Relaxed structures from a DFT study of S at the asymmetric 52.2° grain boundary (3 -4 0)/(2 -11 10) (Σ75) in CsCl-type NiAl

They can include metastable forms and reference structures, such as a clean host or a free molecule. Learned potentials proposed many of the starting structures, and made any amorphous part.

A form of the boundary (Al155Ni155S8), relaxed in r2SCAN:
318
Lattice="8.5913 0 0.0074 -2.8638 14.3188 0.0022 -3.869 0.958 31.399" pbc="T T T"
Al 0 0 0
Al 5.73 -0.001 0.003
Ni -1.443 12.311 0.146
Ni 1.446 12.299 0.158
Ni 4.29 12.286 0.154
Al 0.008 10.31 0.439
Al 2.865 10.296 0.447
Al 5.711 10.302 0.436
Ni -1.433 8.294 0.766
Ni 1.433 8.299 0.766
Ni 4.292 8.27 0.79
Al 0.002 6.296 1.2
Al 2.851 6.296 1.206
Al 5.738 6.29 1.208
Ni 1.439 4.304 1.572
Ni 4.286 4.302 1.554
Ni 7.168 4.294 1.557
Al 5.723 2.299 1.849
Al 0.008 2.294 1.869
Al 2.869 2.299 1.873
Ni 1.445 0.293 2.076
Ni 4.292 0.294 2.059
Ni 7.157 0.304 2.067
Al 0.003 12.599 2.166
Al 2.866 12.596 2.193
Al 5.72 12.606 2.179
Ni -1.444 10.589 2.384
Ni 4.272 10.575 2.443
Ni 1.456 10.584 2.453
Al -0.033 8.581 2.727
Al 5.766 8.581 2.731
Al 2.853 8.573 2.762
Ni -1.397 6.576 3.246
Ni 1.401 6.567 3.216
Ni 4.292 6.59 3.184
Al 0.016 4.557 3.54
Al 5.705 4.586 3.523
Al 2.876 4.59 3.566
Ni 4.324 2.595 3.936
Ni 7.124 2.6 3.935
Ni 1.466 2.579 3.954
Al 0.026 0.589 4.091
Al 2.867 0.582 4.14
Al 5.705 0.597 4.091
Ni -1.412 12.861 4.19
Ni 1.428 12.892 4.176
Ni 4.282 12.907 4.188
Al -0.005 10.885 4.351
Al 5.712 10.892 4.361
Ni 1.316 8.839 4.607
Ni 4.395 8.882 4.607
Al 2.813 10.824 4.553
Ni -1.416 8.873 4.775
Al 5.717 6.936 5.118
Al 2.842 6.962 5.198
Al -0.001 6.91 5.325
Ni -1.45 4.797 5.414
Ni 1.434 4.929 5.47
Ni 4.27 4.859 5.535
Al 0.003 2.793 5.919
Al 2.925 2.907 5.972
Ni 7.194 0.802 6.083
Al 5.724 2.743 6.082
Al 2.872 13.14 6.148
Ni 4.218 0.731 6.229
Ni 1.482 0.927 6.242
Ni -1.489 11.05 6.248
Al -0.026 12.993 6.234
Al -2.804 13.199 6.199
Ni 2.893 9.173 6.438
Ni 4.391 11.27 6.355
Al 5.456 9.195 6.723
Al 0.494 9.64 6.678
S 5.796 5.512 7.019
S 0.701 4.426 7.524
S -0.048 7.584 7.759
Al 2.512 10.931 7.981
Ni 4.775 3.745 8.152
S 3.576 8.111 8.15
Ni -1.371 9.441 8.185
Ni 0.098 11.517 8.209
Al -0.374 0.572 8.339
Ni 5.794 1.199 8.314
Al -2.428 11.712 8.301
Ni 3.965 12.899 8.275
Al 1.473 13.512 8.39
Ni -0.985 13.956 8.377
Al 3.332 1.73 8.481
Ni 1.019 2.467 8.719
Al -1.451 3.163 8.857
Al 2.555 4.437 9.046
Al 6.13 5.746 9.339
Ni -0.11 5.149 9.419
Al 1.438 7.157 9.546
Ni 3.758 6.457 9.564
Al 5.363 8.595 9.664
Ni -1.001 7.654 9.766
Ni 2.841 9.208 9.944
Al 0.431 9.856 9.942
Al 4.269 11.212 10.164
Ni 1.911 11.838 10.167
Ni -1.921 10.569 10.273
Al -0.481 12.545 10.312
Ni -2.873 13.19 10.285
Al 3.342 13.905 10.376
Al 1.43 0.855 10.54
Ni 0.957 14.575 10.495
Ni -0.95 1.536 10.597
Al 5.246 2.24 10.594
Ni 2.868 2.807 10.862
Al 0.521 3.477 11.003
Ni -1.852 4.169 11.125
Al 4.326 4.81 11.183
Ni 1.947 5.483 11.257
Al -0.454 6.179 11.526
Ni 5.701 6.871 11.466
Al 3.346 7.544 11.679
Ni 0.973 8.233 11.696
Al -1.432 8.852 11.877
Ni 4.765 9.551 11.915
Al 2.349 10.266 12.042
Ni -0.064 10.921 12.155
Al -2.455 11.63 12.268
Ni 3.745 12.3 12.28
Al 1.394 12.933 12.343
Ni -0.994 13.6 12.464
Al -3.366 14.254 12.502
Ni 5.715 0.612 12.558
Al 3.342 1.243 12.7
Ni 0.97 1.884 12.822
Al -1.407 2.551 12.887
Ni 4.813 3.204 12.9
Al 2.417 3.882 13.083
Ni 0.041 4.538 13.231
Al -2.372 5.228 13.31
Ni 3.835 5.884 13.39
Al 1.446 6.574 13.508
Ni -0.958 7.247 13.656
Al 5.239 7.916 13.72
Ni 2.834 8.624 13.808
Al 0.446 9.275 13.923
Ni -1.963 9.953 14.033
Al 4.246 10.642 14.099
Ni 1.837 11.32 14.183
Al -0.533 11.972 14.308
Ni -2.913 12.656 14.414
Al 3.302 13.314 14.459
Ni 0.924 13.957 14.551
Ni -0.948 0.957 14.734
Al -1.448 14.616 14.658
Al 5.261 1.617 14.79
Ni 2.883 2.27 14.909
Al 0.498 2.935 15.021
Ni -1.885 3.593 15.112
Al 4.325 4.263 15.175
Ni 1.93 4.936 15.288
Al -0.461 5.607 15.414
Ni -2.854 6.276 15.513
Al 3.342 6.967 15.58
Ni 0.943 7.644 15.701
Al -1.457 8.32 15.822
Ni 4.74 9.011 15.889
Al 2.347 9.68 15.988
Ni -0.044 10.351 16.114
Al -2.44 11.024 16.227
Ni 3.77 11.694 16.29
Al 1.388 12.352 16.381
Ni -0.998 13.017 16.493
Al -3.376 13.67 16.612
Al 3.334 0.671 16.744
Ni 2.834 14.33 16.668
Ni 0.961 1.33 16.851
Al -1.417 1.973 16.944
Ni 4.799 2.631 16.988
Al 2.418 3.315 17.094
Ni 0.049 3.967 17.219
Al -2.361 4.645 17.304
Ni 3.848 5.334 17.369
Al 1.439 6.012 17.479
Ni -0.949 6.663 17.594
Al -3.353 7.371 17.682
Ni 2.844 8.04 17.746
Al 0.44 8.713 17.894
Ni -1.95 9.403 18.012
Al 4.258 10.059 18.092
Ni 1.844 10.749 18.171
Al -0.532 11.405 18.319
Ni -2.928 12.083 18.502
Al 3.292 12.736 18.515
Ni 0.916 13.403 18.58
Al -1.457 14.044 18.702
Ni -3.829 14.675 18.844
Al 5.251 1.033 18.9
Ni 2.88 1.687 18.938
Al 0.492 2.354 19.059
Ni -1.86 2.987 19.122
Al 4.341 3.657 19.134
Ni 1.949 4.366 19.247
Al -0.463 5.021 19.36
Ni -2.879 5.736 19.487
Al 3.317 6.435 19.525
Ni 0.913 7.054 19.706
Al -1.46 7.743 19.723
Ni -3.816 8.416 19.936
Al 2.34 9.108 19.876
Ni -0.062 9.804 20.145
Al -2.441 10.477 20.219
Ni 3.737 11.119 20.277
Al 1.365 11.81 20.4
Ni -0.982 12.48 20.54
Al -3.36 13.047 20.808
Ni 2.835 13.751 20.805
Ni 0.928 0.712 20.907
Al 0.455 14.432 20.862
Al -1.456 1.382 21.026
Ni 4.758 2.097 21.117
Al 2.366 2.742 21.09
Ni 3.806 4.718 21.129
Ni -0.026 3.449 21.235
Al -2.383 4.075 21.238
Al 1.455 5.431 21.46
Ni -0.956 6.079 21.458
Ni 2.886 7.633 21.636
Al -3.477 6.692 21.738
Ni -1.873 8.83 21.838
Al 0.448 8.13 21.856
Ni 1.996 10.138 21.983
Al -4.245 9.541 22.063
Al -0.669 10.85 22.357
Al 3.337 12.124 22.545
Ni 0.867 12.82 22.683
Al -1.447 13.557 22.921
Ni 2.87 1.331 23.025
Al 0.412 1.775 23.012
Ni -2.079 2.388 23.127
Al 4.313 3.575 23.101
Ni -3.909 14.088 23.088
Al 2.259 14.716 23.063
Ni 1.787 3.77 23.193
Ni 3.256 5.846 23.217
Ni -2.889 11.542 23.25
S -1.69 7.176 23.252
Al -0.627 4.356 23.421
S 1.933 7.703 23.643
S 1.185 10.861 23.878
S -3.91 9.775 24.383
Al 1.392 5.647 24.724
Al -3.571 6.092 24.679
Ni -2.506 4.017 25.047
Ni -1.008 6.114 24.964
Al 4.69 2.088 25.203
Al 1.911 2.294 25.168
Ni 3.375 4.237 25.154
Ni 0.404 14.36 25.16
Ni -2.332 14.556 25.173
Al -0.986 2.147 25.254
Al -3.838 12.544 25.32
Ni -5.309 14.485 25.319
Al -1.039 12.38 25.43
Al 1.882 12.494 25.484
Ni -2.385 10.428 25.867
Ni 0.451 10.358 25.932
Ni 3.336 10.49 25.988
Al 1.887 8.377 26.077
Al -0.957 8.325 26.204
Al -3.831 8.351 26.284
Ni 3.302 6.414 26.627
Al -0.927 4.463 26.849
Ni -2.509 6.405 26.795
Ni 0.569 6.448 26.795
Al -3.826 4.395 27.042
Al 1.891 4.402 27.051
Ni -2.396 2.38 27.214
Ni 0.458 2.395 27.226
Ni 3.298 2.426 27.212
Al -3.82 14.691 27.311
Al -0.981 14.705 27.262
Al 1.859 14.698 27.311
Ni 0.42 12.708 27.448
Ni -5.238 12.687 27.467
Ni -2.438 12.692 27.466
Al -0.991 10.697 27.836
Al -3.819 10.701 27.879
Al 1.869 10.73 27.862
Ni -2.406 8.697 28.218
Ni 0.484 8.72 28.186
Ni 3.282 8.711 28.156
Al -0.968 6.714 28.64
Al -3.88 6.706 28.671
Al 1.919 6.706 28.675
Ni 0.429 4.703 28.949
Ni -2.387 4.712 28.959
Ni 3.329 4.698 29.019
Al -3.835 2.681 29.223
Al -0.981 2.691 29.209
Al 1.883 2.688 29.236
Ni -5.272 14.983 29.335
Ni -2.406 14.993 29.344
Ni 0.44 14.994 29.326
Al -0.983 12.988 29.529
Al 1.877 12.993 29.533
Al -3.838 12.988 29.553
Ni -5.282 10.993 29.845
Ni -2.401 10.985 29.848
Ni 0.447 10.983 29.83
Al -3.853 8.997 30.194
Al -0.966 8.991 30.196
Al 1.884 8.991 30.202
Ni -2.407 7.017 30.612
Ni 0.452 6.988 30.636
Ni 3.318 6.993 30.636
Al -3.826 4.985 30.966
Al -0.979 4.991 30.955
Al 1.878 4.977 30.963
Ni -2.404 3.001 31.248
Ni 0.44 2.988 31.244
Ni 3.329 2.976 31.256
Al -0.98 0.969 31.397

A form of the boundary (Al155Ni155S8), relaxed in r2SCAN:
318
Lattice="8.5913 0 0.0024 -2.8638 14.3188 -0.0108 -0.5676 -12.8442 31.3769" pbc="T T T"
Al 0 0 0
Al 2.867 0.004 0.001
Al 2.869 14.293 0.001
Ni -1.432 12.317 0.116
Ni 1.443 12.289 0.115
Ni 4.299 12.295 0.13
Al 0.001 10.301 0.409
Al 2.886 10.289 0.423
Al 5.723 10.3 0.397
Ni -1.438 8.29 0.757
Ni 1.437 8.277 0.802
Ni 4.312 8.27 0.794
Al -0.002 6.295 1.209
Al 2.858 6.296 1.199
Al 5.731 6.292 1.219
Ni 4.275 4.31 1.539
Ni 1.408 4.296 1.633
Ni 7.181 4.308 1.608
Al -0.018 2.305 1.889
Al 2.884 2.309 1.892
Al 5.704 2.312 1.894
Ni 7.138 0.305 2.05
Ni 1.448 0.329 2.08
Ni 4.293 0.268 2.056
Al 0 12.592 2.142
Al 2.867 12.579 2.162
Al 5.735 12.616 2.155
Ni -1.446 10.589 2.348
Ni 1.443 10.552 2.407
Ni 4.328 10.57 2.403
Al -0.041 8.588 2.733
Al 5.779 8.572 2.746
Al 2.884 8.592 2.765
Ni 1.412 6.616 3.191
Ni 4.274 6.583 3.223
Ni -1.383 6.566 3.254
Al 5.701 4.593 3.501
Al 2.844 4.615 3.558
Al 0.029 4.572 3.683
Ni 1.454 2.571 3.906
Ni 7.101 2.622 3.975
Ni 4.288 -1.433 4.146
Ni 7.163 -1.378 4.149
Al -0.006 0.626 4.081
Al 2.883 0.597 4.134
Al 5.676 0.634 4.094
Ni 4.256 2.656 4.078
Ni 1.453 -1.411 4.17
Al -0.02 10.881 4.315
Al 2.928 10.818 4.398
Al 5.76 10.913 4.366
Ni 1.297 8.83 4.649
Ni 4.471 8.901 4.664
Ni -1.392 8.844 4.82
Al 5.747 6.937 5.162
Al 2.881 7.107 5.159
Al 0.008 6.806 5.293
Ni 6.99 4.795 5.525
Ni 4.357 4.895 5.485
Al -0.068 2.841 5.999
Al 2.712 2.995 6.015
Al 5.748 -1.131 6.113
Ni 7.154 0.814 6.093
Ni 1.46 11.29 6.13
Al 0.034 -1.103 6.15
Ni 1.415 0.952 6.16
Al 5.665 2.784 6.208
Al 2.794 -1.197 6.265
Ni 4.175 0.872 6.33
Ni -1.403 11.06 6.266
Ni 4.39 11.295 6.339
Ni 2.9 9.25 6.46
S 2.491 5.371 6.694
Al 0.342 9.351 6.733
Al 5.559 9.259 6.781
Ni 0.403 4.883 7.019
S 5.699 5.468 7.217
Al 5.536 -3.298 8.124
S -0.115 7.282 8.059
Ni 6.98 -1.241 8.222
Ni 3.002 -2.772 8.257
Al 0.55 -2.479 8.285
Al -0.178 0.744 8.261
S 3.426 8.277 8.266
Al 4.482 -0.679 8.38
Ni 2.146 -0.061 8.363
Ni 5.985 1.408 8.368
Ni 1.277 2.717 8.443
Ni -1.299 9.346 8.369
Al 3.616 2.008 8.51
Al -1.096 3.448 8.681
Ni 5.079 4.083 8.952
Al 2.63 4.727 8.982
Al -2.048 6.233 9.317
Ni 0.264 5.412 9.399
Ni 4.118 6.632 9.585
Al 1.651 7.431 9.64
Al 5.417 8.802 9.727
Ni 2.949 9.518 10.035
Al 0.574 10.054 10.01
Al 7.302 -2.859 10.204
Ni 4.931 -2.255 10.208
Ni 0.2 -0.905 10.23
Ni 1.107 -3.518 10.27
Al 2.562 -1.549 10.285
Al 6.412 -0.212 10.365
Ni 4.042 0.451 10.471
Al 1.655 1.104 10.462
Ni -0.71 1.741 10.502
Al 5.532 2.423 10.661
Ni 3.139 3.059 10.735
Al 0.756 3.683 10.897
Ni -1.612 4.453 10.978
Al 4.566 5.018 11.196
Ni 2.154 5.732 11.248
Al -0.243 6.465 11.471
Ni 5.911 7.09 11.51
Al 3.561 7.772 11.69
Ni 1.19 8.481 11.785
Al -1.242 9.08 11.822
Ni 7.822 -4.518 11.951
Al 5.399 -3.783 12.122
Ni 2.977 -3.151 12.179
Al 0.6 -2.434 12.262
Ni 6.806 -1.766 12.322
Al 4.446 -1.144 12.363
Ni 2.069 -0.47 12.433
Al -0.289 0.181 12.459
Ni 5.93 0.839 12.57
Al 3.559 1.487 12.654
Ni 1.193 2.122 12.738
Al -1.182 2.799 12.806
Ni 5.05 3.43 12.943
Al 2.645 4.101 13.038
Ni 0.268 4.758 13.14
Al -2.134 5.447 13.272
Ni 4.06 6.095 13.377
Al 1.666 6.794 13.507
Ni -0.741 7.501 13.586
Al 5.443 8.16 13.724
Ni 5.899 -5.457 13.84
Al 3.503 -4.782 13.955
Ni 1.097 -4.11 14.015
Al 7.305 -3.428 14.125
Ni 4.896 -2.733 14.243
Al 2.522 -2.085 14.312
Ni 0.141 -1.404 14.4
Al 6.364 -0.757 14.481
Ni 3.994 -0.111 14.565
Al 1.626 0.546 14.626
Ni -0.744 1.2 14.687
Al 5.476 1.847 14.787
Ni 3.106 2.498 14.887
Al 0.726 3.166 14.95
Ni -1.656 3.817 15.068
Al 4.554 4.496 15.168
Ni 2.171 5.156 15.257
Al -0.233 5.841 15.351
Ni -2.612 6.514 15.481
Al 3.561 7.199 15.579
Ni 1.152 7.886 15.684
Al 1.608 -5.746 15.8
Ni 7.781 -5.061 15.898
Al 5.402 -4.388 16.028
Ni 2.998 -3.703 16.122
Al 0.615 -3.044 16.211
Ni 6.824 -2.364 16.311
Al 4.443 -1.713 16.429
Ni 2.063 -1.045 16.491
Al -0.308 -0.394 16.592
Ni 5.913 0.252 16.692
Al 3.543 0.907 16.753
Ni 1.175 1.564 16.814
Al -1.196 2.21 16.898
Ni 5.028 2.857 16.979
Al 2.646 3.538 17.067
Ni 0.273 4.186 17.136
Al -2.136 4.88 17.254
Ni 4.072 5.563 17.364
Al 1.665 6.234 17.424
Ni -0.73 6.91 17.539
Al -0.275 -6.707 17.655
Ni 5.91 -6.048 17.793
Al 3.503 -5.341 17.872
Ni 1.109 -4.642 18.002
Al 7.303 -3.994 18.107
Ni 4.901 -3.306 18.239
Al 2.524 -2.648 18.341
Ni 0.119 -1.977 18.436
Al 6.351 -1.346 18.573
Ni 3.976 -0.67 18.641
Al 1.61 -0.034 18.725
Ni -0.761 0.613 18.808
Al 5.458 1.272 18.92
Ni 3.1 1.923 18.945
Al 0.723 2.596 19.016
Ni -1.637 3.219 19.057
Al 4.569 3.887 19.117
Ni 2.191 4.604 19.2
Al -0.231 5.236 19.257
Ni -2.654 5.971 19.428
Al 6.41 -7.628 19.557
Ni 3.979 -7.028 19.594
Al 1.608 -6.319 19.689
Ni -0.742 -5.637 19.869
Al 5.412 -5.012 19.908
Ni 3.015 -4.279 20.131
Al 0.602 -3.565 20.183
Ni 6.781 -3 20.401
Al 4.412 -2.23 20.482
Ni 2.029 -1.607 20.643
Al -0.363 -0.97 20.718
Ni 5.878 -0.288 20.877
Al 3.513 0.349 20.917
Ni 1.127 1.002 20.908
Al -1.243 1.664 21.014
Ni 4.968 2.358 21.149
Al 2.606 3.002 21.094
Ni 4.061 4.971 21.109
Ni 0.237 3.707 21.171
Al -2.133 4.312 21.175
Ni 2.22 -8.065 21.344
Al 4.594 -8.601 21.368
Al -0.249 -7.35 21.652
Al 3.517 -5.978 21.739
Ni 1.051 -5.18 21.793
Ni 4.905 -3.959 21.98
Al 7.217 -4.78 22.062
Al 2.538 -3.274 22.397
Ni 0.09 -2.63 22.427
Al 6.265 -1.996 22.698
Ni 3.892 -1.264 22.936
Al 1.553 -0.555 22.869
Ni 6.468 -7.893 23.01
Ni -0.816 0.045 23.011
Ni 3.023 1.514 23.016
Al 0.687 2.132 22.999
S 1.743 -6.824 23.113
Al 5.347 0.709 23.118
Al 4.619 3.932 23.094
Ni 2.167 4.225 23.122
Ni -1.811 2.694 23.157
S 5.284 -5.829 23.32
Al -0.367 4.75 23.254
S -0.531 -4.015 24.162
Ni 4.766 -3.43 24.36
Al 4.826 -7.898 24.646
Al -0.39 -7.807 24.598
S 2.678 -3.918 24.685
Ni 2.269 -7.798 24.918
Ni 0.778 -9.842 25.039
Ni 0.994 0.581 25.049
Ni 6.572 -9.608 25.113
Al 2.375 2.649 25.114
Ni 3.709 -9.837 25.249
Al -0.496 -1.331 25.171
Ni 3.754 0.501 25.219
Al 5.135 2.556 25.228
Ni -1.985 0.639 25.286
Al -0.579 2.583 25.266
Al 2.456 -1.542 25.364
Al 5.237 -1.388 25.38
Ni 0.812 -3.442 25.894
Ni -1.821 -3.343 25.854
Al 5.161 -5.353 26.086
Al 2.288 -5.655 26.22
Al -0.578 -5.484 26.217
Ni 6.561 -7.391 26.559
Ni 0.698 -7.448 26.714
Ni 3.872 -7.377 26.729
Al -0.591 -9.461 27.013
Al 2.241 -9.366 26.981
Al 5.188 -9.428 27.064
Al 2.286 0.856 27.245
Ni -1.994 2.83 27.23
Ni 0.881 2.885 27.233
Ni 3.716 2.863 27.209
Ni 0.913 -1.204 27.301
Al -0.507 0.819 27.285
Al 5.175 0.827 27.298
Ni -1.932 -1.169 27.404
Ni 3.715 -1.118 27.473
Al 5.139 -3.119 27.696
Al 2.325 -3.162 27.821
Al -0.532 -3.14 27.877
Ni 6.552 -5.114 28.125
Ni 3.757 -5.163 28.188
Ni 0.895 -5.13 28.156
Al -0.61 -7.119 28.632
Al 2.284 -7.139 28.614
Al 5.21 -7.135 28.646
Ni 0.841 -9.118 28.976
Ni 3.725 -9.099 28.972
Ni 6.615 -9.136 29.031
Al -0.566 -11.163 29.224
Al 2.301 -11.126 29.217
Al 5.168 -11.14 29.237
Ni -1.97 1.147 29.329
Ni 3.721 1.124 29.299
Ni 0.876 1.185 29.323
Al -0.535 -0.859 29.485
Al 2.285 -0.856 29.487
Al 5.187 -0.852 29.49
Ni 3.761 -2.844 29.746
Ni -2.013 -2.855 29.771
Ni 0.894 -2.857 29.84
Al -0.562 -4.839 30.16
Al 2.311 -4.843 30.18
Al 5.171 -4.842 30.17
Ni 0.857 -6.818 30.585
Ni 3.732 -6.824 30.577
Ni 6.607 -6.837 30.621
Al -0.554 -8.848 30.982
Al 2.282 -8.837 30.956
Al 5.168 -8.848 30.97
Ni 0.87 -10.842 31.249
Ni 6.601 -10.864 31.263
Ni 3.726 -10.836 31.263
